Relaxed structures from a DFT study of As on In's site in free-standing monolayer InSe

They can include metastable forms and reference structures, such as a clean host or a free molecule. Learned potentials proposed many of the starting structures, and made any amorphous part.

A slab (AsIn71Se72, charge +2), relaxed in r2SCAN+rVV10:
144
Lattice="24.0428 0 0 -12.0214 20.8217 0 0 0 21" pbc="T T F"
Se 4.055 2.341 7.764
Se 19.989 2.341 7.765
Se -2.013 5.821 7.826
Se 2.014 5.821 7.825
Se 12.022 16.141 7.765
Se -7.987 16.168 7.825
Se 7.988 16.168 7.826
Se -5.973 19.656 7.825
Se 5.974 19.656 7.826
Se 8.033 2.313 7.877
Se 12.022 2.312 7.883
Se 16.011 2.313 7.876
Se 0.001 2.407 7.89
Se 6.019 5.801 7.876
Se 10.021 5.786 7.885
Se 14.023 5.786 7.885
Se 18.025 5.801 7.876
Se -4.01 9.265 7.88
Se 0.001 9.266 7.868
Se 4.011 9.265 7.88
Se 8.013 9.256 7.883
Se 12.022 9.251 7.885
Se 16.031 9.256 7.883
Se -6.003 12.717 7.88
Se -2 12.727 7.875
Se 2.001 12.727 7.875
Se 6.004 12.717 7.88
Se 10.008 12.71 7.876
Se 14.036 12.71 7.877
Se -3.996 16.189 7.868
Se 0.001 16.192 7.875
Se 3.998 16.189 7.868
Se -9.937 19.619 7.891
Se 9.938 19.619 7.889
Se -1.992 19.663 7.88
Se 1.994 19.663 7.88
In 0 0 8.72
In 8.038 -0.001 9.148
In 16.005 0 9.148
In 4.116 0.069 9.067
In 19.929 0.069 9.067
In 2.117 3.53 9.067
In 6.045 3.49 9.129
In 17.999 3.49 9.129
In 21.927 3.53 9.067
In -4.017 6.962 9.148
In 0.001 6.957 9.12
In 4.019 6.962 9.148
In 12.022 13.843 9.129
In -8.001 13.862 9.148
In 8.002 13.862 9.148
In 10.024 17.225 9.067
In 14.021 17.224 9.067
In -5.997 17.344 9.12
In 5.998 17.344 9.12
In 12.022 0.005 9.167
In 10.033 3.479 9.164
In 14.011 3.479 9.164
In 8.029 6.95 9.164
In 12.022 6.941 9.168
In 16.015 6.95 9.163
In -2.002 10.42 9.155
In 2.004 10.42 9.155
In 6.015 10.409 9.167
In 10.018 10.395 9.164
In 14.026 10.395 9.163
In 18.029 10.409 9.167
In -3.999 13.878 9.155
In 0.001 13.882 9.158
In 4 13.878 9.155
In -1.995 17.347 9.155
In 1.997 17.347 9.155
As 0 0 11.724
In 4.088 0.098 11.834
In 19.956 0.098 11.833
In 2.129 3.492 11.833
In 21.915 3.492 11.833
In 10.063 17.234 11.834
In 13.981 17.233 11.834
In 8.011 0 11.94
In 16.033 0.001 11.94
In 6.042 3.488 11.925
In 18.002 3.488 11.925
In -4.005 6.938 11.94
In 0.001 6.938 11.904
In 4.006 6.938 11.94
In -2.001 10.413 11.941
In 2.002 10.413 11.941
In 12.022 13.846 11.925
In -8.015 13.885 11.94
In -4.004 13.882 11.941
In 0.001 13.882 11.945
In 4.005 13.882 11.941
In 8.017 13.885 11.94
In -2.002 17.349 11.941
In 2.003 17.349 11.941
In -6.013 17.353 11.904
In 6.014 17.353 11.904
In 12.022 0.003 11.955
In 10.03 3.476 11.951
In 14.014 3.476 11.95
In 8.025 6.949 11.951
In 12.022 6.941 11.956
In 16.019 6.949 11.95
In 6.014 10.41 11.955
In 10.017 10.399 11.95
In 14.027 10.399 11.95
In 18.03 10.41 11.955
Se 0.001 2.091 12.907
Se -10.211 19.777 12.907
Se 10.212 19.778 12.908
Se 4.013 2.317 13.219
Se 8.009 2.311 13.213
Se 12.022 2.312 13.236
Se 16.035 2.311 13.213
Se 20.031 2.317 13.219
Se -1.972 5.72 13.191
Se 1.973 5.72 13.191
Se 6.005 5.781 13.213
Se 10.016 5.783 13.232
Se 14.028 5.783 13.232
Se 18.039 5.781 13.213
Se -3.997 9.241 13.22
Se 0.001 9.226 13.206
Se 3.998 9.241 13.22
Se 8.013 9.256 13.236
Se 12.022 9.258 13.232
Se 16.031 9.256 13.235
Se -6.017 12.74 13.22
Se -2.005 12.724 13.222
Se 2.006 12.724 13.222
Se 6.019 12.74 13.22
Se 10.019 12.732 13.213
Se 14.025 12.732 13.213
Se -4.031 16.209 13.206
Se 0.001 16.198 13.222
Se 4.033 16.209 13.206
Se 12.022 16.189 13.219
Se -8.053 16.254 13.192
Se 8.055 16.254 13.191
Se -6.081 19.671 13.192
Se -2.02 19.664 13.221
Se 2.021 19.664 13.22
Se 6.082 19.671 13.191

A slab (AsIn71Se72), relaxed in r2SCAN+rVV10:
144
Lattice="24.0428 0 0 -12.0214 20.8217 0 0 0 21" pbc="T T F"
Se 19.982 2.347 7.476
Se -0.013 2.376 7.522
Se -2.025 5.858 7.531
Se 5.938 19.649 7.531
Se 9.96 19.648 7.521
Se 11.99 2.314 7.638
Se 15.986 2.321 7.582
Se 2.017 5.789 7.607
Se 14.002 5.8 7.623
Se 18.007 5.82 7.583
Se -4.022 9.295 7.616
Se 0.004 9.275 7.617
Se 16.015 9.284 7.639
Se 2.003 12.727 7.638
Se 3.993 16.184 7.616
Se 8.018 16.183 7.606
Se 1.963 19.661 7.615
Se 4.024 2.224 7.731
Se 7.995 2.302 7.683
Se 6.006 5.76 7.677
Se 10.004 5.784 7.658
Se 4.017 9.249 7.655
Se 8.017 9.255 7.666
Se 12.016 9.27 7.659
Se -2.015 12.745 7.654
Se 6.022 12.722 7.655
Se 10.038 12.744 7.678
Se 14.028 12.75 7.684
Se -6.025 12.765 7.673
Se -4.043 16.218 7.712
Se -0.022 16.197 7.653
Se 12.109 16.228 7.732
Se -2.043 19.66 7.672
Se -8.065 16.267 7.819
Se -6.096 19.676 7.818
Se -10.129 19.731 7.928
In 19.97 0.021 8.726
In 21.99 3.52 8.727
In 2.001 3.465 8.849
In 18.003 3.489 8.82
In 10.023 17.359 8.849
In 11.995 0 8.915
In 15.997 0.005 8.857
In 23.79 0.148 8.917
In 10.001 3.47 8.937
In 14 3.481 8.888
In -0.007 6.945 8.854
In 4.003 6.934 8.929
In 8.007 6.939 8.941
In -4.025 6.969 8.857
In 12.008 6.95 8.922
In 16.009 6.96 8.889
In -6.022 10.437 8.916
In -2.006 10.421 8.901
In 2.006 10.414 8.912
In 6.014 10.411 8.937
In 10.017 10.422 8.941
In 14.019 10.43 8.938
In 0.001 13.883 8.923
In 4.008 13.881 8.912
In 8.02 13.892 8.929
In 1.996 17.352 8.9
In 6.005 17.357 8.854
In 7.995 0 8.985
In 6.002 3.453 8.974
In -8.022 13.901 8.986
In -4.012 13.893 8.959
In 12.034 13.9 8.975
In -2.015 17.353 8.958
In -6.014 17.356 9.07
In -10.04 17.404 9.193
In -8.069 20.818 9.192
In 19.995 0.065 11.498
In 21.964 3.477 11.499
In 16.047 0.006 11.644
In 2.064 3.417 11.626
In 18.007 3.487 11.607
In -4.001 6.925 11.644
In -0.002 6.914 11.639
In 10.095 17.329 11.626
In 6.034 17.369 11.639
As -11.955 20.786 11.614
In 12.05 -0.002 11.7
In 10.015 3.471 11.722
In 14.015 3.478 11.672
In 3.998 6.909 11.717
In 8.009 6.939 11.726
In 12.015 6.947 11.707
In 16.019 6.948 11.673
In -5.993 10.391 11.7
In -1.988 10.392 11.685
In 2.012 10.399 11.696
In 6.016 10.41 11.723
In 10.018 10.42 11.727
In 14.025 10.417 11.723
In -3.982 13.863 11.745
In 0.023 13.87 11.708
In 4.023 13.883 11.696
In 8.039 13.909 11.717
In -1.973 17.342 11.744
In 2.029 17.351 11.685
In 6.01 3.442 11.76
In -7.976 13.847 11.765
In 12.048 13.899 11.762
In -3.956 20.81 11.764
In -5.969 17.33 11.853
In -9.933 17.437 11.998
In -8.044 20.708 11.997
Se -0.083 2.144 12.688
Se 10.125 19.825 12.689
Se 16.041 2.319 12.916
Se 20.027 2.32 12.854
Se -1.997 5.719 12.892
Se 1.959 5.711 12.936
Se 18.036 5.774 12.916
Se 0.01 9.209 12.947
Se 4.053 16.212 12.947
Se 8.057 16.273 12.937
Se 6.073 19.695 12.891
Se 8.034 2.316 13.028
Se 12.038 2.315 12.973
Se 6.005 5.781 13.003
Se 10.021 5.788 12.993
Se 14.031 5.783 12.96
Se -3.984 9.212 12.954
Se 4.003 9.233 12.98
Se 16.038 9.242 12.974
Se 8.015 9.255 13
Se 12.021 9.253 12.994
Se -5.966 12.668 13.017
Se -1.964 12.688 12.986
Se 2.03 12.711 12.976
Se 6.028 12.742 12.98
Se 10.019 12.734 13.004
Se 14.035 12.709 13.029
Se 0.053 16.182 12.986
Se -1.93 19.657 13.016
Se 2.054 19.669 12.953
Se 3.986 2.337 13.053
Se -7.933 16.091 13.108
Se -3.93 16.152 13.056
Se 11.992 16.205 13.053
Se -5.878 19.65 13.107
Se -9.709 19.49 13.524

A slab (AsIn71Se72), relaxed in r2SCAN+rVV10:
144
Lattice="24.0428 0 0 -12.0214 20.8217 0 0 0 21" pbc="T T F"
Se -7.958 16.139 7.528
Se 7.965 16.139 7.528
Se 12.024 16.131 7.472
Se -9.967 19.624 7.524
Se 9.975 19.623 7.519
Se 7.999 9.226 7.641
Se 12.024 9.226 7.625
Se 16.049 9.227 7.639
Se -5.981 12.69 7.616
Se 5.987 12.69 7.616
Se 10.003 12.683 7.581
Se 14.045 12.684 7.581
Se -3.985 16.187 7.618
Se 0.003 16.192 7.64
Se 3.991 16.186 7.616
Se -5.996 19.674 7.607
Se 6.002 19.674 7.605
Se 7.992 2.322 7.683
Se 12.024 2.316 7.669
Se 16.056 2.323 7.679
Se 3.94 2.372 7.733
Se 20.108 2.373 7.728
Se 5.992 5.773 7.69
Se 10.011 5.772 7.662
Se 14.036 5.772 7.661
Se 18.057 5.774 7.686
Se -3.978 9.222 7.676
Se 0.003 9.209 7.72
Se 3.984 9.221 7.677
Se -1.989 12.703 7.656
Se 1.996 12.702 7.657
Se -2.002 19.676 7.657
Se 2.008 19.676 7.656
Se -1.966 5.707 7.822
Se 1.972 5.706 7.824
Se 0.003 2.189 7.921
In 10.004 17.283 8.723
In 14.045 17.282 8.723
In 20.045 0.001 8.848
In 12.024 13.846 8.816
In 4.006 0 8.853
In 8.008 -0.001 8.932
In 12.024 0.002 8.94
In 16.041 0 8.929
In 10.014 3.465 8.946
In 14.035 3.465 8.944
In 8.006 6.926 8.943
In 12.024 6.925 8.925
In 16.042 6.927 8.94
In -5.993 10.389 8.918
In 5.998 10.388 8.919
In 10.015 10.384 8.89
In 14.034 10.384 8.888
In -7.997 13.852 8.856
In -3.998 13.873 8.902
In 0.003 13.88 8.926
In 4.005 13.873 8.902
In 8.003 13.851 8.855
In -6.008 17.344 8.854
In 6.014 17.343 8.851
In -1.998 17.352 8.914
In 2.005 17.352 8.912
In 12.023 20.534 8.91
In 5.991 3.471 8.981
In 18.057 3.472 8.976
In -3.994 6.925 8.99
In 3.999 6.924 8.993
In -1.995 10.4 8.963
In 2.001 10.4 8.964
In 0.003 6.934 9.078
In -1.968 3.424 9.189
In 1.973 3.423 9.192
In 10.054 17.284 11.496
In 13.994 17.284 11.495
As 0.006 0.078 11.606
In 3.998 0.079 11.629
In 20.056 0.08 11.624
In -8.023 13.896 11.642
In 8.029 13.896 11.642
In 12.024 13.854 11.603
In -6.032 17.364 11.638
In 6.039 17.365 11.635
In 7.984 0.007 11.72
In 12.025 0.005 11.725
In 16.066 0.008 11.717
In 10.015 3.467 11.731
In 14.034 3.467 11.729
In 8.014 6.938 11.728
In 12.024 6.933 11.71
In 16.034 6.938 11.725
In -6.019 10.437 11.702
In -2.006 10.442 11.749
In 2.012 10.441 11.749
In 6.024 10.437 11.703
In 10.02 10.401 11.674
In 14.028 10.4 11.672
In -4.014 13.904 11.687
In 0.003 13.906 11.711
In 4.021 13.904 11.686
In -2.007 17.365 11.698
In 2.014 17.365 11.696
In 5.985 3.484 11.767
In 18.063 3.485 11.762
In -4.017 6.991 11.769
In 4.022 6.99 11.772
In 0.003 6.983 11.862
In -1.887 3.501 11.995
In 1.891 3.498 11.999
Se -10.204 19.679 12.683
Se 10.215 19.682 12.681
Se 10.03 12.736 12.914
Se 14.018 12.734 12.913
Se -8.067 16.235 12.89
Se -4.04 16.226 12.947
Se 4.047 16.227 12.945
Se 8.072 16.236 12.89
Se 12.024 16.186 12.851
Se -6.092 19.661 12.941
Se 6.102 19.663 12.936
Se 8.01 2.31 13.007
Se 12.025 2.314 13.003
Se 16.039 2.31 13.003
Se 6.025 5.8 13.034
Se 10.024 5.785 12.998
Se 14.024 5.785 12.996
Se 18.024 5.799 13.03
Se -4.034 9.323 13.02
Se 4.04 9.322 13.022
Se 8.026 9.27 12.976
Se 12.024 9.262 12.961
Se 16.023 9.269 12.974
Se -6.036 12.768 12.954
Se -2.014 12.777 12.989
Se 2.021 12.777 12.989
Se 6.042 12.768 12.954
Se 0.004 16.224 12.978
Se -2.021 19.671 12.983
Se 2.03 19.672 12.981
Se 4.016 2.281 13.058
Se 20.031 2.282 13.053
Se -2.054 5.903 13.112
Se 2.059 5.902 13.113
Se 0.003 9.341 13.06
Se -0.001 2.674 13.528

A slab (AsIn71Se72), relaxed in r2SCAN+rVV10:
144
Lattice="24.0428 0 0 -12.0214 20.8217 0 0 0 21" pbc="T T F"
Se 4.049 2.277 7.753
Se 8.027 2.306 7.814
Se 12.022 2.316 7.82
Se 16.02 2.314 7.839
Se 20.018 2.324 7.841
Se -2.013 5.8 7.784
Se 2.003 5.807 7.786
Se 6.009 5.784 7.819
Se 10.017 5.787 7.821
Se 14.023 5.788 7.829
Se 18.031 5.794 7.841
Se 0.005 9.25 7.831
Se -4.003 9.253 7.832
Se 4.015 9.254 7.825
Se 8.014 9.256 7.822
Se 12.021 9.257 7.82
Se 16.03 9.255 7.82
Se -5.991 12.714 7.813
Se -1.99 12.718 7.823
Se 2.012 12.721 7.819
Se 6.017 12.722 7.824
Se 10.019 12.728 7.818
Se 14.04 12.72 7.813
Se -7.98 16.179 7.8
Se -3.99 16.186 7.825
Se 0.013 16.188 7.821
Se 4.013 16.195 7.827
Se 7.995 16.189 7.783
Se 12.075 16.178 7.751
Se -5.976 19.647 7.799
Se -1.982 19.656 7.813
Se 2.009 19.666 7.831
Se 5.994 19.668 7.782
Se -0.023 2.323 7.88
Se -9.912 19.607 7.88
Se 10.006 19.687 7.877
In 2.07 3.473 8.999
In 10.05 17.299 8.994
In -11.897 20.757 9.011
In 12.024 0.003 9.098
In 19.976 0.017 9.121
In 6.013 3.458 9.075
In 10.018 3.471 9.094
In 14.014 3.475 9.105
In 18.012 3.483 9.115
In 21.991 3.517 9.122
In -3.995 6.943 9.107
In -0.013 6.926 9.085
In 4.004 6.939 9.093
In 8.013 6.941 9.096
In 12.016 6.946 9.099
In 16.021 6.951 9.106
In -6.011 10.411 9.099
In -1.998 10.411 9.103
In 2.011 10.41 9.097
In 6.015 10.411 9.105
In 10.018 10.414 9.095
In 14.026 10.414 9.094
In -7.991 13.875 9.088
In -3.995 13.874 9.099
In 0.01 13.877 9.099
In 4.012 13.878 9.096
In 8.017 13.89 9.091
In 12.035 13.887 9.075
In -5.996 17.346 9.102
In -1.99 17.347 9.098
In 2.007 17.349 9.101
In 6.016 17.373 9.083
In -3.987 20.808 9.088
In 4.014 20.815 9.104
In 4.117 0.019 9.16
In 14.063 17.251 9.159
As 22.908 0.661 11.216
In 2.085 3.423 11.764
In 10.1 17.309 11.758
In 12.007 0.004 11.882
In 19.861 0.023 11.901
In 5.997 3.446 11.865
In 10.006 3.472 11.878
In 14 3.479 11.889
In 17.987 3.497 11.898
In 21.928 3.616 11.902
In -0.015 6.928 11.876
In 3.988 6.913 11.882
In 8.004 6.941 11.881
In -4.015 6.968 11.9
In 12.009 6.951 11.884
In 16.011 6.961 11.89
In -6.02 10.426 11.882
In -1.998 10.412 11.887
In 2.012 10.41 11.88
In 6.014 10.412 11.891
In 10.013 10.422 11.879
In 14.02 10.424 11.878
In -8.002 13.902 11.873
In -3.998 13.877 11.883
In 0.011 13.877 11.885
In 4.014 13.878 11.879
In 8.031 13.917 11.88
In 12.038 13.907 11.864
In -1.994 17.349 11.883
In 2.007 17.349 11.885
In -9.993 17.432 11.937
In -6.008 17.353 11.892
In 6.014 17.373 11.873
In -8.069 20.76 11.938
In -4.017 20.805 11.874
In 3.983 20.819 11.898
Se -0.05 2.121 12.812
Se 10.168 19.807 12.808
Se -10.145 19.741 12.991
Se 8.005 2.306 13.142
Se 1.967 5.698 13.119
Se 6.001 5.767 13.142
Se 0.013 9.242 13.149
Se 10.028 12.744 13.14
Se 14.029 12.74 13.141
Se 4.024 16.192 13.148
Se 8.072 16.274 13.116
Se 4.001 2.305 13.157
Se 12.004 2.316 13.163
Se 15.999 2.317 13.168
Se 19.991 2.339 13.178
Se 10.007 5.786 13.156
Se 14.011 5.794 13.163
Se 18.017 5.809 13.168
Se -2.015 5.867 13.249
Se 4.005 9.233 13.154
Se -4.015 9.278 13.165
Se 8.016 9.255 13.16
Se 12.016 9.266 13.156
Se 16.02 9.271 13.163
Se -6.007 12.73 13.157
Se -1.99 12.721 13.162
Se 2.017 12.719 13.161
Se 6.03 12.742 13.152
Se -7.994 16.185 13.168
Se -3.992 16.188 13.153
Se 0.011 16.188 13.161
Se 12.025 16.208 13.154
Se 5.936 19.636 13.246
Se -5.988 19.655 13.17
Se -2.003 19.662 13.156
Se 1.983 19.662 13.162

A slab (AsIn71Se72, charge +1, net moment 1 μB), relaxed in r2SCAN+rVV10:
144
Lattice="24.0428 0 0 -12.0214 20.8217 0 0 0 21" pbc="T T F"
Se 4.033 2.303 7.838
Se 19.996 2.338 7.764
Se -0.005 2.358 7.837
Se -2.015 5.829 7.806
Se 2.012 5.804 7.833
Se 8.003 16.181 7.837
Se 12.044 16.18 7.842
Se 9.978 19.648 7.836
Se 5.969 19.655 7.81
Se 8.017 2.31 7.88
Se 12.012 2.314 7.871
Se 16.006 2.316 7.851
Se 6.013 5.786 7.878
Se 10.015 5.786 7.878
Se 14.016 5.791 7.868
Se 18.02 5.805 7.851
Se -4.013 9.273 7.863
Se 0.003 9.268 7.858
Se 4.013 9.259 7.876
Se 8.014 9.257 7.881
Se 12.02 9.26 7.879
Se 16.025 9.265 7.871
Se -6.011 12.734 7.879
Se -2.003 12.732 7.871
Se 2.005 12.727 7.869
Se 6.013 12.722 7.879
Se 10.018 12.724 7.881
Se 14.03 12.727 7.883
Se -8.013 16.204 7.885
Se -4.009 16.198 7.884
Se -0.004 16.194 7.872
Se 3.999 16.189 7.859
Se -6.016 19.662 7.885
Se -2.009 19.663 7.879
Se 1.987 19.663 7.865
Se -10.041 19.679 7.978
In 19.973 0.032 9.031
In 21.98 3.514 9.031
In 16.009 0.003 9.125
In 23.958 0.05 9.059
In 2.044 3.494 9.074
In 6.022 3.475 9.146
In 14.01 3.479 9.141
In 18.008 3.486 9.102
In 4.011 6.949 9.145
In -4.017 6.96 9.123
In -0.003 6.95 9.108
In 16.015 6.952 9.141
In -2.003 10.419 9.14
In 2.005 10.417 9.145
In 0.002 13.882 9.149
In 4.005 13.88 9.147
In 8.012 13.878 9.15
In 10.019 17.309 9.077
In 1.999 17.35 9.142
In 6.002 17.352 9.112
In 4.041 0.026 9.166
In 8.019 -0.001 9.158
In 12.014 0.004 9.151
In 10.019 3.475 9.155
In 8.018 6.945 9.157
In 12.017 6.945 9.154
In -6.016 10.418 9.151
In 6.014 10.411 9.16
In 10.017 10.408 9.159
In 14.023 10.41 9.157
In -8.01 13.881 9.16
In -4.003 13.882 9.156
In 12.024 13.871 9.151
In -6.004 17.349 9.166
In 14.021 17.311 9.168
In -2 17.35 9.156
In 19.978 0.076 11.803
In 2.079 3.461 11.848
In 21.944 3.49 11.802
In 4.061 0.012 11.944
In 12.032 0.002 11.937
In 16.036 0.004 11.915
In 6.026 3.472 11.936
In 10.022 3.474 11.941
In 14.015 3.477 11.927
In 18.004 3.488 11.892
In -4.005 6.937 11.912
In -0.001 6.93 11.893
In 4.003 6.929 11.934
In 8.017 6.944 11.943
In 12.019 6.944 11.94
In 16.02 6.949 11.927
In -6.006 10.404 11.937
In -1.997 10.406 11.926
In 2.006 10.408 11.93
In 6.014 10.411 11.946
In 10.017 10.409 11.945
In 14.026 10.408 11.942
In -8 13.871 11.947
In -3.995 13.874 11.942
In 0.009 13.878 11.935
In 4.012 13.883 11.932
In 8.025 13.894 11.939
In 12.028 13.869 11.941
In -1.989 17.347 11.942
In 10.066 17.293 11.851
In 14.043 17.298 11.945
In 2.013 17.351 11.928
In 6.02 17.361 11.896
As -11.974 20.798 11.928
In -3.989 20.818 11.945
In -5.993 17.343 11.951
Se -0.038 2.178 12.988
Se 10.123 19.771 12.989
Se 4.003 2.317 13.222
Se 8.016 2.312 13.217
Se 12.025 2.314 13.215
Se 16.033 2.316 13.187
Se 20.028 2.321 13.164
Se -1.989 5.734 13.167
Se 1.975 5.727 13.179
Se 6.005 5.78 13.212
Se 10.017 5.785 13.219
Se 14.027 5.785 13.209
Se 18.035 5.782 13.186
Se -3.995 9.236 13.201
Se 0.004 9.225 13.191
Se 4.002 9.24 13.21
Se 8.014 9.255 13.224
Se 12.022 9.257 13.22
Se 16.032 9.253 13.215
Se -5.998 12.715 13.219
Se -1.991 12.713 13.212
Se 2.014 12.72 13.21
Se 6.021 12.739 13.212
Se 10.02 12.732 13.216
Se 14.029 12.726 13.219
Se -7.999 16.19 13.236
Se -3.992 16.188 13.222
Se 0.018 16.192 13.213
Se 4.035 16.209 13.195
Se 12.018 16.198 13.226
Se 8.052 16.252 13.183
Se -9.99 19.649 13.21
Se -5.998 19.658 13.234
Se -1.989 19.662 13.219
Se 2.027 19.667 13.203
Se 6.066 19.682 13.167

A slab (AsIn71Se72), relaxed in HSE06:
144
Lattice="24.2335 0 0 -12.1167 20.9868 0 0 0 21" pbc="T T F"
Se 4.077 2.291 7.779
Se 8.084 2.323 7.834
Se 12.112 2.333 7.833
Se 16.141 2.332 7.848
Se 20.169 2.346 7.841
Se -2.034 5.846 7.797
Se 2.016 5.849 7.802
Se 6.055 5.827 7.837
Se 10.092 5.831 7.836
Se 14.129 5.834 7.84
Se 18.168 5.842 7.849
Se -4.039 9.328 7.843
Se 0.003 9.323 7.841
Se 4.045 9.325 7.84
Se 8.076 9.329 7.838
Se 12.113 9.331 7.836
Se 16.153 9.331 7.834
Se -6.043 12.818 7.831
Se -2.008 12.82 7.837
Se 2.026 12.821 7.833
Se 6.064 12.822 7.84
Se 10.098 12.829 7.837
Se 14.148 12.824 7.833
Se -8.051 16.312 7.829
Se -4.026 16.316 7.846
Se 0.01 16.317 7.837
Se 4.044 16.322 7.841
Se 8.059 16.316 7.801
Se 12.171 16.309 7.779
Se -6.035 19.803 7.828
Se -2.005 19.812 7.831
Se 2.019 19.821 7.843
Se 6.037 19.825 7.798
Se -0.026 2.349 7.875
Se -10.004 19.767 7.911
Se 10.07 19.834 7.874
In 2.078 3.497 8.993
In 10.126 17.438 8.992
In -12.022 20.932 8.971
In 12.115 0.002 9.091
In 20.133 0.026 9.107
In 6.058 3.485 9.076
In 10.093 3.498 9.089
In 14.12 3.503 9.095
In 18.15 3.512 9.1
In 22.159 3.538 9.106
In -4.034 6.999 9.094
In -0.017 6.982 9.075
In 4.034 6.991 9.087
In 8.074 6.996 9.091
In 12.108 7.001 9.092
In 16.143 7.007 9.095
In -6.061 10.495 9.091
In -2.016 10.493 9.093
In 2.024 10.492 9.089
In 6.061 10.492 9.098
In 10.095 10.496 9.091
In 14.135 10.497 9.089
In -8.058 13.986 9.088
In -4.029 13.984 9.094
In 0.009 13.986 9.092
In 4.042 13.988 9.089
In 8.08 13.998 9.087
In 12.127 13.997 9.077
In -6.046 17.482 9.109
In -2.008 17.484 9.094
In 2.022 17.487 9.094
In 6.061 17.509 9.076
In -4.025 20.972 9.088
In 4.038 20.982 9.094
In 4.139 0.018 9.174
In 14.17 17.393 9.175
As 23.085 0.661 11.198
In 2.09 3.442 11.771
In 10.182 17.456 11.77
In 12.103 0.002 11.889
In 16.129 -0.001 11.901
In 20.025 0.034 11.901
In 6.041 3.472 11.88
In 10.083 3.499 11.887
In 14.108 3.507 11.893
In 18.127 3.526 11.899
In 22.099 3.628 11.899
In -4.051 7.021 11.9
In -0.017 6.981 11.879
In 4.018 6.965 11.89
In 8.065 6.995 11.89
In 12.101 7.005 11.891
In 16.134 7.015 11.893
In -6.067 10.505 11.889
In -2.014 10.491 11.892
In 2.026 10.49 11.886
In 6.06 10.493 11.898
In 10.091 10.504 11.89
In 14.129 10.506 11.887
In -8.065 14.007 11.888
In -4.028 13.983 11.894
In 0.012 13.985 11.892
In 4.046 13.988 11.887
In 8.095 14.026 11.89
In 12.131 14.019 11.88
In -6.051 17.485 11.914
In -2.007 17.484 11.894
In 2.025 17.486 11.892
In 6.063 17.512 11.88
In -4.045 20.968 11.888
In -10.063 17.569 11.968
In -8.128 20.917 11.968
Se -0.068 2.124 12.787
Se 10.244 19.984 12.79
Se -10.183 19.872 13.042
Se 4.026 2.325 13.148
Se 8.068 2.324 13.132
Se 12.099 2.334 13.148
Se 16.124 2.336 13.149
Se 1.98 5.74 13.101
Se 6.046 5.813 13.131
Se 10.085 5.831 13.143
Se 14.12 5.839 13.147
Se 18.156 5.855 13.149
Se -4.046 9.346 13.148
Se 0.011 9.312 13.133
Se 4.035 9.305 13.139
Se 8.077 9.328 13.148
Se 12.109 9.338 13.143
Se 16.146 9.342 13.148
Se -6.051 12.825 13.146
Se -2.004 12.817 13.148
Se 2.033 12.818 13.146
Se 6.077 12.841 13.139
Se 10.105 12.844 13.131
Se 14.138 12.838 13.132
Se -4.016 16.31 13.146
Se 0.015 16.314 13.148
Se 4.058 16.322 13.134
Se 12.116 16.338 13.149
Se 8.137 16.403 13.101
Se -2.015 19.816 13.146
Se 2 19.818 13.148
Se 20.143 2.362 13.163
Se -2.035 5.903 13.22
Se -8.048 16.301 13.168
Se -6.024 19.807 13.169
Se 5.987 19.799 13.221
